Relaxed structures from a DFT study of the aqueous cleavage of the Si-O bond of SiF2-O in the ring SiF2O(SiH2O) (a cluster model of strained SiO2) by HF; 3 further explicit waters

They can include metastable forms and fragments. Learned potentials proposed many of the starting structures.

The reactants' complex (3 F, 9 H, 5 O and 2 Si atoms, singlet), relaxed in B3LYP-D4 in a continuum of water:
19
pbc="F F F"
F -1.383 -1.674 -0.597
Si -1.736 -0.155 -0.354
F -1.88 0.013 1.209
O -3.001 0.414 -1.234
Si -2 1.55 -2.024
O -0.718 0.918 -1.079
F 2.18 -1.716 -0.674
O 1.995 0.673 -0.441
O 1.02 -2.08 1.829
O 1.399 0.624 2.189
H -2.326 2.938 -1.674
H -1.837 1.271 -3.455
H 1.135 0.912 -0.847
H 2.115 -0.687 -0.607
H 1.826 0.772 0.538
H 0.113 -2.416 1.765
H 1.367 -2.107 0.913
H 0.568 1.086 2.378
H 1.164 -0.336 2.167

The products' complex (3 F, 9 H, 5 O and 2 Si atoms, singlet), relaxed in B3LYP-D4 in a continuum of water:
19
pbc="F F F"
F 0.871 1.074 -0.71
Si -0.014 0.282 -1.927
F 0.603 1.331 -3.027
O -1.467 0.67 -1.223
Si -1.963 1.365 0.17
O -1.558 0.451 1.501
F -0.795 -0.549 -3.182
O 0.815 -1.128 -1.507
O 2.101 -1.448 0.638
O 0.944 -0.136 2.406
H -1.32 2.672 0.396
H -3.435 1.467 0.094
H 2.082 -2.389 0.887
H 1.575 -1.341 -0.255
H 0.589 -1.921 -2.017
H 1.606 -0.888 1.4
H -2.092 -0.334 1.703
H 1.416 0.697 2.57
H 0.044 0.125 2.082

An intermediate (3 F, 9 H, 5 O and 2 Si atoms, singlet), relaxed in B3LYP-D4 in a continuum of water:
19
pbc="F F F"
F -3.228 1.355 -0.41
Si -1.571 1.182 -0.338
F -1.406 2.458 0.66
O -1.376 1.377 -2.009
Si 0.283 1.207 -2.082
O 0.281 1.005 -0.437
F 1.894 1.003 1.307
O 1.977 -1.625 1.742
O 0.032 -2.229 0.324
O -1.648 -0.313 0.41
H 0.978 2.424 -2.545
H 0.709 0.013 -2.837
H 1.187 1.02 0.536
H 0.873 -1.984 0.94
H 2.026 -0.639 1.693
H 0.344 -2.339 -0.592
H -0.632 -1.443 0.339
H -2.539 -0.631 0.623
H 1.815 -1.841 2.675

An intermediate (3 F, 9 H, 5 O and 2 Si atoms, singlet), relaxed in B3LYP-D4 in a continuum of water:
19
pbc="F F F"
F 1.53 -0.179 2.103
Si 1.077 0.467 0.646
F 2.516 0.163 -0.042
O 0.729 1.982 1.306
Si 0.163 2.71 -0.089
O 0.455 1.274 -0.874
F 0.048 0.418 -3.086
O -0.062 -0.785 0.433
O -1.533 -1.196 -1.543
O -0.381 -2.757 1.977
H 1.004 3.831 -0.547
H -1.262 3.079 -0.016
H 0.255 0.806 -2.167
H -0.155 -1.578 1.097
H -0.696 -0.911 -0.402
H -2.422 -0.822 -1.429
H -1.128 -0.696 -2.284
H -0.546 -2.484 2.895
H 0.408 -3.322 2.021

An intermediate (3 F, 9 H, 5 O and 2 Si atoms, singlet), relaxed in B3LYP-D4 in a continuum of water:
19
pbc="F F F"
F -0.078 -1.658 -0.075
Si 0.756 -0.545 -0.999
F 1.338 -1.637 -2.086
O 0.308 0.826 0.337
Si 1.281 1.96 -0.451
O 1.747 0.784 -1.498
F -0.59 -0.135 -1.878
O -2.767 -1.444 0.651
O 2.23 -1.007 0.208
O -1.989 1.044 1.376
H 0.486 3.053 -1.04
H 2.364 2.46 0.413
H -2.975 -2.053 1.376
H -0.634 0.949 0.759
H -1.863 -1.685 0.368
H 2.195 -1.89 0.616
H 3.124 -0.894 -0.161
H -2.532 1.707 0.921
H -2.402 0.165 1.162

An intermediate (3 F, 9 H, 5 O and 2 Si atoms, singlet), relaxed in B3LYP-D4 in a continuum of water:
19
pbc="F F F"
F 0.276 -2.696 -1.372
Si 0.245 -1.034 -1.294
F -1.358 -1.02 -0.869
O 1.977 -0.868 -1.291
Si 2.317 -0.863 0.312
O 0.682 -1.12 0.663
F 0.03 -0.792 -2.911
O 0.167 0.861 -0.997
O -0.789 0.251 2.25
O -1.933 1.832 0.247
H 2.799 0.419 0.857
H 3.15 -1.996 0.754
H -1.963 2.795 0.371
H 0.525 1.434 -1.694
H -1.295 0.834 1.638
H -1.455 -0.284 2.71
H 0.109 -0.607 1.344
H -0.674 1.27 -0.628
H -2.81 1.585 -0.089
